Relaxed structures from a DFT study of cleavage through a sheet of Mg on Al sites in the (10-10) plane of AlN (P63mc); wurtzite structure, 1.62 Mg per nm² or 1 per 4 primitive cells of the plane, neutral cell, cut between atomic planes 1.79 Å apart, with Al and N outermost on both sides

They can include metastable forms, forms that only their symmetry keeps from distorting, and reference structures, such as a clean host or a free molecule. Many lattices were held, and may come from another functional. Learned potentials proposed many of the starting structures, and made any amorphous part.

A slab (31 Al, 1 Mg and 32 N atoms), relaxed in r2SCAN with the first 16 atoms held:
64
Lattice="6.2097 -4.9754 0 6.2097 4.9754 0 0 0 21.5" pbc="T T F"
N 6.209 -4.375 9.835
Al 3.104 -2.476 9.835
Al 6.209 -2.476 9.835
Al 9.314 -2.476 9.835
N 3.104 0.6 9.835
N 6.209 0.6 9.835
N 9.314 0.6 9.835
Al 6.209 2.499 9.835
Al 6.209 -4.964 11.628
N 3.104 -1.887 11.628
N 6.209 -1.887 11.628
N 9.314 -1.887 11.628
Al 3.104 0.011 11.628
Al 6.209 0.011 11.628
Al 9.314 0.011 11.628
N 6.209 3.088 11.628
N 3.104 -2.379 6.31
N 6.209 -2.379 6.309
N 9.314 -2.379 6.31
N 6.209 2.596 6.31
Al 6.209 -4.107 6.571
Al 3.104 0.868 6.571
Al 6.209 0.868 6.572
Al 9.314 0.868 6.571
Al 4.657 -1.788 7.028
Al 7.762 -1.788 7.028
Al 4.657 3.187 7.028
Al 7.761 3.187 7.028
N 1.552 0.104 7.105
N 4.657 0.104 7.105
N 7.762 0.104 7.105
N 10.867 0.104 7.105
N 4.657 -1.9 8.981
N 7.762 -1.9 8.981
Al 1.552 -0.029 9.02
Al 4.657 -0.03 9.021
Al 7.761 -0.03 9.021
Al 10.866 -0.029 9.02
N 4.657 3.076 8.983
N 7.761 3.076 8.983
Al 4.667 -2.482 12.519
Al 7.752 -2.482 12.519
N 1.548 0.592 12.512
N 4.655 0.607 12.501
N 7.763 0.607 12.501
N 10.87 0.592 12.512
Al 4.655 2.491 12.477
Al 7.763 2.491 12.477
N 4.568 -1.85 14.283
N 7.85 -1.85 14.283
N 4.686 3.093 14.329
N 7.733 3.093 14.329
Al 1.564 0.028 14.373
Al 4.634 0.002 14.364
Al 7.784 0.002 14.364
Al 10.854 0.028 14.373
Al 6.209 2.298 14.944
Al 3.122 2.364 14.935
Al 9.296 2.364 14.935
N 6.209 -4.362 15.122
N 6.209 0.539 15.154
N 3.104 0.614 15.166
N 9.315 0.614 15.166
Mg 6.209 -2.375 15.282

A slab (31 Al, 1 Mg and 32 N atoms, net moment 1 μB), relaxed in r2SCAN with the first 16 atoms held:
64
Lattice="6.2097 -4.9754 0 6.2097 4.9754 0 0 0 21.5" pbc="T T F"
N 6.209 -4.375 9.835
Al 3.104 -2.476 9.835
Al 6.209 -2.476 9.835
Al 9.314 -2.476 9.835
N 3.104 0.6 9.835
N 6.209 0.6 9.835
N 9.314 0.6 9.835
Al 6.209 2.499 9.835
Al 6.209 -4.964 11.628
N 3.104 -1.887 11.628
N 6.209 -1.887 11.628
N 9.314 -1.887 11.628
Al 3.104 0.011 11.628
Al 6.209 0.011 11.628
Al 9.314 0.011 11.628
N 6.209 3.088 11.628
N 3.104 -2.38 6.309
N 6.209 -2.38 6.309
N 9.314 -2.38 6.309
N 6.209 2.595 6.308
Al 6.209 -4.107 6.57
Al 3.104 0.867 6.571
Al 6.209 0.867 6.571
Al 9.314 0.867 6.571
Al 4.657 -1.79 7.028
Al 7.762 -1.79 7.028
Al 4.657 3.186 7.028
Al 7.761 3.186 7.028
N 1.552 0.103 7.105
N 4.657 0.103 7.106
N 7.762 0.103 7.106
N 10.867 0.103 7.105
N 4.657 -1.9 8.983
N 7.762 -1.9 8.983
Al 1.552 -0.029 9.019
Al 4.657 -0.03 9.02
Al 7.761 -0.03 9.02
Al 10.866 -0.029 9.019
N 4.657 3.076 8.984
N 7.761 3.076 8.984
Al 4.665 -2.481 12.517
Al 7.753 -2.481 12.517
N 1.545 0.59 12.52
N 4.654 0.607 12.503
N 7.764 0.607 12.503
N 10.873 0.59 12.52
Al 4.655 2.49 12.475
Al 7.763 2.49 12.475
N 4.56 -1.855 14.278
N 7.858 -1.855 14.278
N 4.693 3.088 14.338
N 7.725 3.088 14.338
Al 1.588 0.018 14.364
Al 4.622 -0.005 14.362
Al 7.797 -0.005 14.362
Al 10.83 0.018 14.364
Al 6.209 2.263 14.935
Al 3.123 2.354 14.936
Al 9.295 2.354 14.936
N 6.209 -4.33 15.105
N 6.209 0.505 15.155
N 3.103 0.608 15.183
N 9.315 0.608 15.183
Mg 6.209 -2.304 15.284

A periodic cell of the crystal with a sheet of the guest (31 Al, 1 Mg and 32 N atoms), relaxed in r2SCAN with its height free:
64
Lattice="6.2097 -4.9754 0 6.2097 4.9754 0 0 0 10.8133" pbc="T T T"
Al 6.21 -4.972 0.91
N 3.104 -1.889 0.902
N 9.315 -1.889 0.902
Al 3.104 0.016 0.902
Al 6.21 0.01 0.919
Al 9.316 0.016 0.902
N 6.21 3.067 0.911
N 6.21 -1.853 1.036
Al 4.659 -2.471 1.824
Al 7.76 -2.471 1.824
N 1.553 0.596 1.81
N 4.649 0.606 1.811
N 7.771 0.606 1.811
N 10.866 0.596 1.81
Al 4.653 2.502 1.81
Al 7.766 2.502 1.81
N 4.645 -1.889 3.623
N 7.774 -1.889 3.623
Al 1.553 0.015 3.607
Al 4.656 0.009 3.606
Al 7.763 0.009 3.606
Al 10.866 0.015 3.607
N 4.661 3.089 3.602
N 7.758 3.089 3.602
N 6.21 -4.374 4.508
Al 3.096 -2.477 4.504
Al 6.21 -2.472 4.507
Al 9.323 -2.477 4.504
N 3.106 0.6 4.506
N 6.21 0.599 4.504
N 9.313 0.6 4.506
Al 6.21 2.501 4.505
Al 6.21 -4.957 6.306
N 3.092 -1.886 6.286
N 6.21 -1.889 6.304
N 9.327 -1.886 6.286
Al 3.106 0.012 6.301
Al 6.21 0.013 6.303
Al 9.314 0.012 6.301
N 6.21 3.092 6.3
Al 4.642 -2.471 7.196
Al 7.778 -2.471 7.196
N 1.556 0.596 7.207
N 4.658 0.608 7.199
N 7.761 0.608 7.199
N 10.863 0.596 7.207
Al 4.658 2.505 7.2
Al 7.762 2.505 7.2
N 4.544 -1.85 8.937
N 7.876 -1.85 8.937
Al 1.558 0.004 9.004
Al 4.648 0.016 8.999
Al 7.772 0.016 8.999
Al 10.861 0.004 9.004
N 4.668 3.069 9.003
N 7.751 3.069 9.003
N 6.21 -4.511 9.917
Al 3.1 -2.47 9.91
Al 9.32 -2.47 9.91
Mg 6.21 -2.44 9.918
N 3.101 0.602 9.919
N 6.21 0.583 9.918
N 9.318 0.602 9.919
Al 6.21 2.5 9.92

A periodic cell of the crystal with a sheet of the guest (31 Al, 1 Mg and 32 N atoms, net moment 0.9 μB), relaxed in r2SCAN with its height free:
64
Lattice="6.2097 -4.9754 0 6.2097 4.9754 0 0 0 10.8141" pbc="T T T"
Al 6.211 -4.97 0.933
N 3.107 -1.887 0.896
N 9.316 -1.887 0.896
Al 3.108 0.014 0.897
Al 6.211 0.005 0.914
Al 9.314 0.014 0.897
N 6.211 3.073 0.899
N 6.211 -1.865 1.027
Al 4.658 -2.471 1.821
Al 7.765 -2.471 1.821
N 1.558 0.597 1.807
N 4.653 0.607 1.804
N 7.769 0.607 1.804
N 10.865 0.597 1.807
Al 4.652 2.502 1.803
Al 7.771 2.502 1.803
N 4.646 -1.887 3.617
N 7.776 -1.887 3.617
Al 1.556 0.015 3.604
Al 4.658 0.01 3.6
Al 7.764 0.01 3.6
Al 10.866 0.015 3.604
N 4.663 3.091 3.595
N 7.759 3.091 3.595
N 6.211 -4.372 4.502
Al 3.097 -2.475 4.498
Al 6.211 -2.47 4.502
Al 9.326 -2.475 4.498
N 3.109 0.603 4.5
N 6.211 0.6 4.5
N 9.314 0.603 4.5
Al 6.211 2.501 4.498
Al 6.211 -4.958 6.298
N 3.091 -1.884 6.28
N 6.211 -1.888 6.3
N 9.331 -1.884 6.28
Al 3.11 0.013 6.293
Al 6.211 0.013 6.299
Al 9.313 0.013 6.293
N 6.211 3.093 6.293
Al 4.641 -2.469 7.189
Al 7.781 -2.469 7.189
N 1.558 0.598 7.197
N 4.659 0.609 7.197
N 7.763 0.609 7.197
N 10.864 0.598 7.197
Al 4.661 2.506 7.193
Al 7.761 2.506 7.193
N 4.545 -1.86 8.933
N 7.878 -1.86 8.933
Al 1.585 0.006 8.984
Al 4.65 0.008 8.994
Al 7.772 0.008 8.994
Al 10.837 0.006 8.984
N 4.676 3.077 9.001
N 7.746 3.077 9.001
N 6.211 -4.539 9.911
Al 3.099 -2.47 9.907
Al 9.324 -2.47 9.907
Mg 6.211 -2.408 9.909
N 3.108 0.605 9.915
N 6.211 0.576 9.913
N 9.315 0.605 9.915
Al 6.211 2.49 9.913
